Relaxed surfaces of FeCo5 (P-3m1)

Miller indices refer to the conventional cell with roughly a = 4.0 Å, c = 4.9 Å. A slab's termination, or an adsorbate's site, needn't be the most stable one. Unless it was free, the lattice is the bulk crystal's, which may come from another functional.

A (11-20) slab (30 Co and 6 Fe atoms, net moment 74.7 μB), relaxed in r2SCAN with the first 12 atoms held:
36
Lattice="4.8781 0 0 0 6.8789 0 0 0 24.0688" pbc="T T F"
Fe 0 0 11.042
Co 2.439 0 11.042
Co 1.652 2.293 11.042
Co 4.071 2.293 11.042
Co 0.807 4.586 11.042
Co 3.226 4.586 11.042
Co 0.807 1.146 13.027
Co 3.226 1.146 13.027
Fe 0 3.439 13.027
Co 2.439 3.439 13.027
Co 1.652 5.732 13.027
Co 4.071 5.732 13.027
Fe 0 0 7.058
Co 2.439 0 7.138
Co 1.625 2.289 7.122
Co 4.075 2.319 7.103
Co 0.803 4.56 7.103
Co 3.253 4.59 7.122
Co 0.802 1.132 9.046
Co 3.226 1.158 9.028
Fe 0 3.439 9.039
Co 1.652 5.72 9.028
Co 4.076 5.747 9.046
Co 2.439 3.439 9.06
Fe 0 0 15.029
Co 2.439 0 15.008
Co 1.652 2.281 15.041
Co 4.076 2.307 15.023
Co 0.802 4.572 15.023
Co 3.226 4.598 15.041
Co 3.253 1.15 16.947
Co 2.439 3.439 16.931
Co 1.625 5.728 16.947
Co 0.803 1.121 16.966
Fe 0 3.439 17.01
Co 4.075 5.758 16.966

A (01-12) slab (30 Co and 6 Fe atoms, net moment 74.8 μB), relaxed in r2SCAN:
36
Lattice="3.9715 0 0 0 8.433 0 0 0 24.1296" pbc="T T F"
Fe 0 -0.001 7.05
Co 1.986 1.434 7.143
Co 0 2.792 7.139
Co 1.986 4.196 7.134
Co 0 5.603 7.173
Co 1.986 7.003 7.167
Co 0 1.38 9.069
Fe 1.986 2.806 9.065
Co 0 4.201 9.097
Co 1.986 5.61 9.051
Co 0 7.039 9.067
Co 1.986 8.412 9.058
Co 0 0.001 11.055
Co 1.986 1.385 11.068
Co 0 2.78 11.095
Co 1.986 4.209 11.067
Fe 0 5.618 11.068
Co 1.986 7.017 11.063
Co 1.986 2.815 13.035
Co 0 1.386 13.063
Co 0 4.21 13.062
Co 1.986 5.594 13.074
Co 0 7.01 13.066
Fe 1.986 8.41 13.062
Co 1.986 1.394 15.032
Fe 0 2.789 15.065
Co 1.986 4.215 15.06
Co 0 5.616 15.071
Co 1.986 6.989 15.062
Co 0 8.418 15.078
Co 0 1.399 16.995
Co 1.986 2.803 16.99
Co 0 4.161 16.986
Co 0 7.025 16.962
Co 1.986 8.425 16.957
Fe 1.986 5.596 17.08

A (12-32) slab (45 Co and 9 Fe atoms, net moment 113.1 μB), relaxed in r2SCAN:
54
Lattice="6.2904 0 0 1.2754 9.2337 0 0 0 23.3417" pbc="T T F"
Fe 5.087 3.54 7.13
Co 2.555 0.491 7.223
Co 0.68 2.001 7.214
Co 3.147 5.061 7.232
Co 1.291 6.62 7.249
Co 5.73 8.205 7.172
Co 5.003 1.032 8.137
Co 1.231 4.091 8.145
Co 3.141 2.576 8.204
Co 5.648 5.617 8.195
Fe 3.781 7.195 8.164
Co 1.889 8.733 8.175
Co 6.319 7.69 9.347
Fe 1.262 1.536 9.393
Co 5.651 3.065 9.366
Co 3.76 4.601 9.393
Co 1.9 6.135 9.407
Co 4.424 9.219 9.401
Co 5.642 0.512 10.514
Co 3.779 2.06 10.506
Co 1.871 3.59 10.522
Fe 6.288 5.125 10.507
Co 4.403 6.667 10.514
Co 2.488 8.207 10.514
Co 1.884 1.019 11.682
Co 6.261 2.543 11.672
Co 4.399 4.097 11.671
Co 2.537 5.652 11.669
Co 6.914 7.175 11.659
Fe 5.037 8.714 11.671
Co 4.394 1.527 12.828
Fe 2.51 3.07 12.835
Co 0.637 4.605 12.819
Co 5.019 6.135 12.836
Co 3.156 7.683 12.828
Co 1.295 9.221 12.828
Co 0.607 2.059 13.934
Co 5.038 3.594 13.949
Fe 1.246 6.659 13.949
Co 5.65 8.21 13.941
Co 2.479 0.505 13.994
Co 3.147 5.129 13.976
Co 3.15 2.577 15.146
Co 5.657 5.618 15.138
Fe 5.017 1 15.178
Co 1.277 4.104 15.197
Co 3.794 7.163 15.204
Co 1.894 8.696 15.166
Co 1.216 1.575 16.093
Co 5.651 3.134 16.11
Co 1.828 6.194 16.128
Co 6.243 7.704 16.119
Fe 3.71 4.654 16.211
Co 4.343 9.223 16.17

A (10-11) slab (20 Co and 4 Fe atoms, net moment 50.4 μB), relaxed in r2SCAN with the first 12 atoms held:
24
Lattice="3.9715 0 0 1.9858 5.9687 0 0 0 23.9964" pbc="T T F"
Co 1.986 0.011 9.884
Co 3.972 2.006 9.887
Co 1.986 3.986 9.881
Fe 1.986 2.005 11.29
Co 3.972 4.015 11.304
Co 1.986 5.963 11.275
Co 1.986 0.024 12.698
Co 3.972 2.004 12.692
Co 1.986 3.998 12.695
Fe 3.972 0.023 14.101
Co 1.986 2.033 14.115
Co 3.972 3.981 14.086
Co 3.972 2.014 7.156
Co 1.986 4.003 7.154
Co 3.972 5.953 7.156
Co 3.972 0.015 8.407
Co 1.986 2.002 8.386
Fe 3.972 3.982 8.451
Co 1.986 0.019 15.534
Co 3.972 2.026 15.567
Co 1.986 3.994 15.571
Co 1.986 1.967 16.83
Fe 3.972 4.071 16.902
Co 1.986 5.963 16.851

A (21-30) slab (40 Co and 8 Fe atoms, net moment 100 μB), relaxed in r2SCAN with the first 20 atoms held:
48
Lattice="4.8781 0 0 0 10.5077 0 0 0 24.1066" pbc="T T F"
Co 1.652 3.002 10.103
Co 4.071 3.002 10.103
Fe 0 0.751 10.537
Co 2.439 0.751 10.537
Co 0.807 9.007 10.97
Co 3.226 9.007 10.97
Co 1.652 6.755 11.403
Co 4.071 6.755 11.403
Fe 0 4.503 11.837
Co 2.439 4.503 11.837
Co 0.807 2.252 12.27
Co 3.226 2.252 12.27
Co 1.652 0 12.703
Co 4.071 0 12.703
Fe 0 8.256 13.137
Co 2.439 8.256 13.137
Co 0.807 6.004 13.57
Co 3.226 6.004 13.57
Co 1.652 3.753 14.003
Co 4.071 3.753 14.003
Co 0.745 8.211 7.156
Co 3.192 8.208 7.252
Co 1.597 6.015 7.582
Co 4.048 6.002 7.556
Fe 4.873 3.739 7.941
Co 2.437 3.761 8.024
Co 0.824 1.483 8.422
Co 3.263 1.501 8.42
Co 1.655 9.768 8.714
Co 4.1 9.807 8.759
Fe 4.847 7.511 9.228
Co 2.397 7.511 9.283
Co 0.782 5.237 9.675
Co 3.21 5.256 9.656
Fe 0.018 1.504 14.446
Co 2.454 1.506 14.42
Co 0.83 9.733 14.861
Co 3.258 9.776 14.858
Co 4.058 7.49 15.32
Co 1.615 7.46 15.39
Co 2.43 5.239 15.655
Fe 0.001 5.262 15.752
Co 0.821 2.977 16.126
Co 3.266 2.992 16.107
Co 1.66 0.738 16.529
Co 4.12 0.755 16.552
Co 2.513 9.058 16.869
Fe 0.072 9.002 16.962

A (22-41) slab (55 Co and 11 Fe atoms, net moment 137.4 μB), relaxed in r2SCAN with the first 26 atoms held:
66
Lattice="6.8789 0 0 3.4394 9.9562 0 0 0 24.6852" pbc="T T F"
Co 8.025 8.373 10.314
Fe 3.439 9.164 10.475
Co 2.293 -0.001 10.636
Co 4.586 0.826 10.805
Co 6.879 1.598 10.962
Co 2.293 2.37 11.119
Co 4.586 3.197 11.287
Fe 6.879 3.988 11.448
Co 2.293 4.779 11.609
Co 4.586 5.606 11.778
Co 6.879 6.378 11.935
Co 9.172 7.15 12.092
Co 4.586 7.977 12.26
Fe 6.879 8.768 12.421
Co 9.172 9.559 12.582
Co 1.146 0.43 12.751
Co 3.439 1.202 12.908
Co 5.732 1.973 13.065
Co 1.146 2.801 13.233
Fe 3.439 3.592 13.394
Co 5.732 4.383 13.555
Co 8.025 5.21 13.723
Co 3.439 5.982 13.881
Co 5.732 6.754 14.038
Co 8.025 7.581 14.206
Fe 3.439 8.372 14.367
Co 6.798 2.385 7.233
Co 2.206 3.195 7.389
Co 4.522 3.95 7.462
Fe 6.849 4.755 7.588
Co 2.275 5.551 7.758
Co 4.563 6.323 7.937
Co 6.865 7.146 8.121
Co 9.167 7.947 8.267
Co 4.565 8.76 8.407
Fe 6.884 9.569 8.525
Co 5.782 0.385 8.702
Co 1.204 1.172 8.771
Co 3.461 1.973 9.009
Co 5.69 2.756 9.162
Co 7.985 3.586 9.381
Fe 3.424 4.38 9.492
Co 5.731 5.174 9.675
Co 8.029 6.009 9.815
Co 3.437 6.768 9.999
Co 5.718 7.553 10.121
Co 5.752 9.155 14.534
Co 4.602 0.031 14.722
Co 6.885 0.811 14.84
Co 2.296 1.567 15.017
Co 4.591 2.418 15.181
Fe 6.9 3.203 15.312
Co 2.351 3.996 15.461
Co 4.57 4.83 15.747
Co 6.835 5.606 15.832
Co 2.268 6.377 16.029
Co 4.553 7.199 16.102
Fe 6.888 7.972 16.322
Co 9.203 8.778 16.425
Co 4.604 9.601 16.573
Co 3.466 0.458 16.725
Co 5.766 1.247 16.901
Co 1.176 2.042 17.053
Fe 3.479 2.852 17.255
Co 5.862 3.594 17.314
Co 8.137 4.437 17.406

A (21-30) slab (40 Co and 8 Fe atoms, net moment 99.8 μB), relaxed in r2SCAN with the first 20 atoms held:
48
Lattice="4.8781 0 0 0 10.5077 0 0 0 24.1066" pbc="T T F"
Fe 0 4.503 10.103
Co 2.439 4.503 10.103
Co 0.807 2.252 10.537
Co 3.226 2.252 10.537
Co 1.652 0 10.97
Co 4.071 0 10.97
Fe 0 8.256 11.403
Co 2.439 8.256 11.403
Co 0.807 6.004 11.837
Co 3.226 6.004 11.837
Co 1.652 3.753 12.27
Co 4.071 3.753 12.27
Fe 0 1.501 12.703
Co 2.439 1.501 12.703
Co 0.807 9.757 13.137
Co 3.226 9.757 13.137
Co 1.652 7.505 13.57
Co 4.071 7.505 13.57
Fe 0 5.254 14.003
Co 2.439 5.254 14.003
Co 1.576 9.704 7.205
Co 4.029 9.705 7.172
Fe 4.848 7.504 7.519
Co 2.399 7.504 7.589
Co 0.791 5.227 7.986
Co 3.241 5.271 7.998
Co 1.631 3.007 8.436
Co 4.07 3.041 8.413
Fe 0.032 0.776 8.739
Co 2.463 0.779 8.765
Co 3.2 9.022 9.229
Co 0.771 9.003 9.255
Co 1.636 6.732 9.659
Co 4.06 6.764 9.674
Co 0.818 2.994 14.433
Co 3.242 3.025 14.447
Co 1.679 0.736 14.878
Co 4.107 0.754 14.851
Co 2.415 8.978 15.342
Fe 4.846 8.981 15.368
Co 0.808 6.716 15.693
Co 3.248 6.75 15.67
Co 1.637 4.486 16.109
Co 4.088 4.53 16.121
Co 2.479 2.253 16.518
Fe 0.03 2.253 16.588
Co 0.849 0.052 16.934
Co 3.302 0.053 16.902

A (22-41) slab (55 Co and 11 Fe atoms, net moment 137.5 μB), relaxed in r2SCAN with the first 24 atoms held:
66
Lattice="6.8789 0 0 3.4394 9.9562 0 0 0 24.6739" pbc="T T F"
Co 1.146 0.43 10.479
Co 3.439 1.202 10.636
Co 5.732 1.973 10.793
Co 1.146 2.801 10.962
Fe 3.439 3.592 11.123
Co 5.732 4.383 11.284
Co 8.025 5.21 11.452
Co 3.439 5.982 11.609
Co 5.732 6.754 11.766
Co 8.025 7.581 11.935
Fe 3.439 8.372 12.096
Co 5.732 9.163 12.257
Co 4.586 0.034 12.425
Co 6.879 0.806 12.582
Co 2.293 1.577 12.739
Co 4.586 2.405 12.908
Fe 6.879 3.196 13.069
Co 2.293 3.987 13.23
Co 4.586 4.814 13.398
Co 6.879 5.586 13.555
Co 2.293 6.358 13.712
Co 4.586 7.185 13.881
Fe 6.879 7.976 14.042
Co 9.172 8.767 14.203
Co 7.889 3.598 7.225
Fe 3.337 4.356 7.315
Co 5.71 5.196 7.471
Co 7.989 5.957 7.638
Co 3.408 6.74 7.796
Co 5.71 7.547 7.937
Co 7.99 8.367 8.085
Fe 3.438 9.155 8.2
Co 5.753 9.939 8.402
Co 4.6 0.807 8.582
Co 6.902 1.602 8.72
Co 2.31 2.349 8.78
Co 4.578 3.169 8.985
Fe 6.847 3.991 9.193
Co 2.293 4.764 9.353
Co 4.58 5.597 9.496
Co 6.865 6.388 9.692
Co 9.149 7.157 9.799
Co 4.567 7.984 9.983
Fe 6.875 8.77 10.138
Co 9.183 9.559 10.293
Co 4.597 9.581 14.4
Co 3.439 0.408 14.524
Co 5.727 1.178 14.708
Co 1.143 2.01 14.852
Fe 3.453 2.795 15.007
Co 5.759 3.596 15.177
Co 8.056 4.419 15.343
Co 3.473 5.211 15.454
Co 5.702 6.009 15.725
Co 7.979 6.828 15.881
Fe 3.425 7.567 16.043
Co 5.747 8.371 16.112
Co 8.041 9.194 16.256
Co 6.889 0.038 16.4
Co 2.309 0.832 16.573
Co 4.593 1.65 16.761
Fe 6.911 2.429 16.955
Co 2.361 3.186 17.054
Co 4.633 4.046 17.187
Co 6.955 4.809 17.311
Co 2.429 5.557 17.428

A (10-10) slab (15 Co and 3 Fe atoms, net moment 37.7 μB), relaxed in r2SCAN with the first 6 atoms held:
18
Lattice="3.9715 0 0 0 4.8781 0 0 0 23.3118" pbc="T T F"
Co 0 0.807 10.509
Co 0 3.226 10.509
Co 1.986 1.652 11.656
Co 1.986 4.071 11.656
Fe 0 0 12.802
Co 0 2.439 12.802
Co 1.986 0.754 7.166
Co 1.986 3.191 7.246
Co 0 1.644 8.125
Co 0 4.086 8.176
Co 1.986 2.412 9.401
Fe 1.986 4.866 9.358
Co 1.986 3.245 13.915
Co 1.986 0.817 13.955
Co 0 4.1 15.133
Co 0 1.644 15.17
Co 1.986 2.524 16.061
Fe 1.986 0.082 16.196

A (10-14) slab (45 Co and 9 Fe atoms, net moment 113 μB), relaxed in r2SCAN:
54
Lattice="3.9715 0 0 0 14.597 0 0 0 23.3835" pbc="T T F"
Fe 1.986 4.946 7.131
Co 1.986 0.07 7.248
Co 1.986 2.495 7.24
Co 1.986 7.382 7.246
Co 1.986 12.221 7.195
Co 1.986 9.789 7.255
Co 0 11.354 8.13
Fe 0 1.62 8.197
Co 0 4.086 8.207
Co 0 6.495 8.165
Co 0 8.936 8.217
Co 0 13.777 8.2
Co 1.986 0.829 9.424
Co 1.986 3.273 9.405
Co 1.986 5.688 9.383
Co 1.986 8.118 9.403
Co 1.986 10.575 9.419
Fe 1.986 12.992 9.381
Co 0 2.448 10.543
Co 0 4.868 10.507
Co 0 7.298 10.54
Fe 0 9.737 10.524
Co 0 12.169 10.533
Co 0 0.013 10.553
Co 1.986 1.634 11.675
Co 1.986 4.076 11.69
Fe 1.986 6.502 11.692
Co 1.986 8.929 11.694
Co 1.986 11.371 11.708
Co 1.986 13.801 11.692
Co 0 5.706 12.844
Co 0 10.556 12.84
Co 0 12.991 12.83
Co 0 0.835 12.851
Fe 0 3.267 12.859
Co 0 8.136 12.876
Fe 1.986 0.012 14.003
Co 1.986 2.429 13.965
Co 1.986 4.886 13.981
Co 1.986 7.317 14.001
Co 1.986 9.731 13.978
Co 1.986 12.175 13.959
Co 0 4.069 15.166
Co 0 6.509 15.218
Co 0 8.918 15.176
Fe 0 11.384 15.186
Co 0 13.824 15.183
Co 0 1.65 15.253
Co 1.986 3.216 16.128
Co 1.986 5.622 16.138
Co 1.986 10.509 16.144
Co 1.986 12.935 16.135
Co 1.986 0.783 16.188
Fe 1.986 8.058 16.252

A (31-40) slab (55 Co and 11 Fe atoms, net moment 137.6 μB), relaxed in r2SCAN with the first 26 atoms held:
66
Lattice="4.8781 0 0 0 14.3195 0 0 0 24.3152" pbc="T T F"
Fe 0 1.102 10.25
Co 2.439 1.102 10.25
Co 1.652 7.16 10.568
Co 4.071 7.16 10.568
Co 0.807 13.218 10.886
Co 3.226 13.218 10.886
Fe 0 4.957 11.204
Co 2.439 4.957 11.204
Co 1.652 11.015 11.522
Co 4.071 11.015 11.522
Co 0.807 2.754 11.84
Co 3.226 2.754 11.84
Fe 0 8.812 12.158
Co 2.439 8.812 12.158
Co 1.652 0.551 12.476
Co 4.071 0.551 12.476
Co 0.807 6.609 12.794
Co 3.226 6.609 12.794
Fe 0 12.667 13.112
Co 2.439 12.667 13.112
Co 1.652 4.406 13.43
Co 4.071 4.406 13.43
Co 0.807 10.464 13.748
Co 3.226 10.464 13.748
Fe 0 2.203 14.065
Co 2.439 2.203 14.065
Co 0.746 12.082 7.157
Co 3.191 12.082 7.256
Fe 4.802 3.862 7.456
Co 2.357 3.815 7.567
Co 1.595 9.931 7.788
Co 4.043 9.916 7.753
Co 0.781 1.659 8.076
Co 3.233 1.653 8.086
Fe 4.876 7.688 8.332
Co 2.446 7.72 8.415
Co 1.649 13.779 8.561
Co 4.095 13.811 8.611
Co 3.262 5.538 8.89
Co 0.818 5.511 8.958
Co 2.393 11.581 9.342
Fe 4.844 11.569 9.283
Co 1.62 3.288 9.636
Co 4.048 3.323 9.615
Co 0.779 9.345 9.938
Co 3.206 9.364 9.912
Co 1.672 8.26 14.403
Co 4.099 8.279 14.377
Co 3.258 0.017 14.679
Co 0.83 14.301 14.7
Co 2.485 6.043 14.973
Fe 0.034 6.055 15.032
Co 1.616 12.086 15.426
Co 4.06 12.113 15.358
Co 0.783 3.813 15.704
Co 3.229 3.845 15.754
Co 2.432 9.904 15.9
Fe 0.002 9.936 15.984
Co 4.097 1.646 16.239
Co 1.645 1.651 16.229
Co 3.283 7.693 16.527
Co 0.835 7.708 16.562
Co 2.521 13.809 16.748
Fe 0.076 13.762 16.859
Co 1.687 5.542 17.059
Co 4.132 5.542 17.158

A (12-31) slab (45 Co and 9 Fe atoms, net moment 112.6 μB), relaxed in r2SCAN with the first 20 atoms held:
54
Lattice="6.2904 0 0 -0.0217 8.4329 0 0 0 25.2345" pbc="T T F"
Co 1.881 2.342 10.628
Fe 1.254 0.003 10.838
Co 0.604 6.097 11.049
Co 0.005 3.737 11.251
Co 5.653 1.409 11.467
Co 4.988 7.515 11.682
Co 4.389 5.154 11.884
Fe 3.761 2.815 12.095
Co 3.134 0.476 12.305
Co 2.513 6.549 12.507
Co 1.87 4.221 12.723
Co 1.227 1.894 12.939
Co 0.606 7.966 13.14
Fe 6.269 5.627 13.351
Co 5.641 3.288 13.562
Co 5.042 0.928 13.763
Co 4.377 7.033 13.979
Co 3.734 4.706 14.195
Co 3.135 2.346 14.396
Fe 2.507 0.006 14.607
Fe 6.282 0.008 7.215
Co 5.599 6.057 7.411
Co 4.976 3.701 7.643
Co 4.35 1.359 7.827
Co 3.771 7.468 7.976
Co 3.135 5.145 8.171
Fe 2.483 2.794 8.333
Co 1.909 0.442 8.573
Co 1.26 6.562 8.649
Co 0.626 4.241 8.937
Co 0.036 1.904 8.987
Co 5.648 7.97 9.396
Fe 5.007 5.604 9.59
Co 4.376 3.246 9.822
Co 3.785 0.914 10.027
Co 3.112 7.025 10.226
Co 2.47 4.707 10.414
Co 1.869 6.102 14.818
Co 1.266 3.748 15.021
Co 0.632 1.429 15.185
Co 6.256 7.551 15.455
Co 5.653 5.186 15.624
Fe 5.013 2.82 15.861
Co 4.347 0.455 16.15
Co 3.734 6.548 16.361
Co 3.11 4.217 16.522
Co 2.498 1.903 16.713
Co 1.886 7.995 16.858
Fe 1.23 5.665 17.099
Co 0.603 3.308 17.261
Co 0.01 0.985 17.385
Co 5.644 7.069 17.616
Co 5.046 4.689 17.807
Co 4.434 2.35 18.038
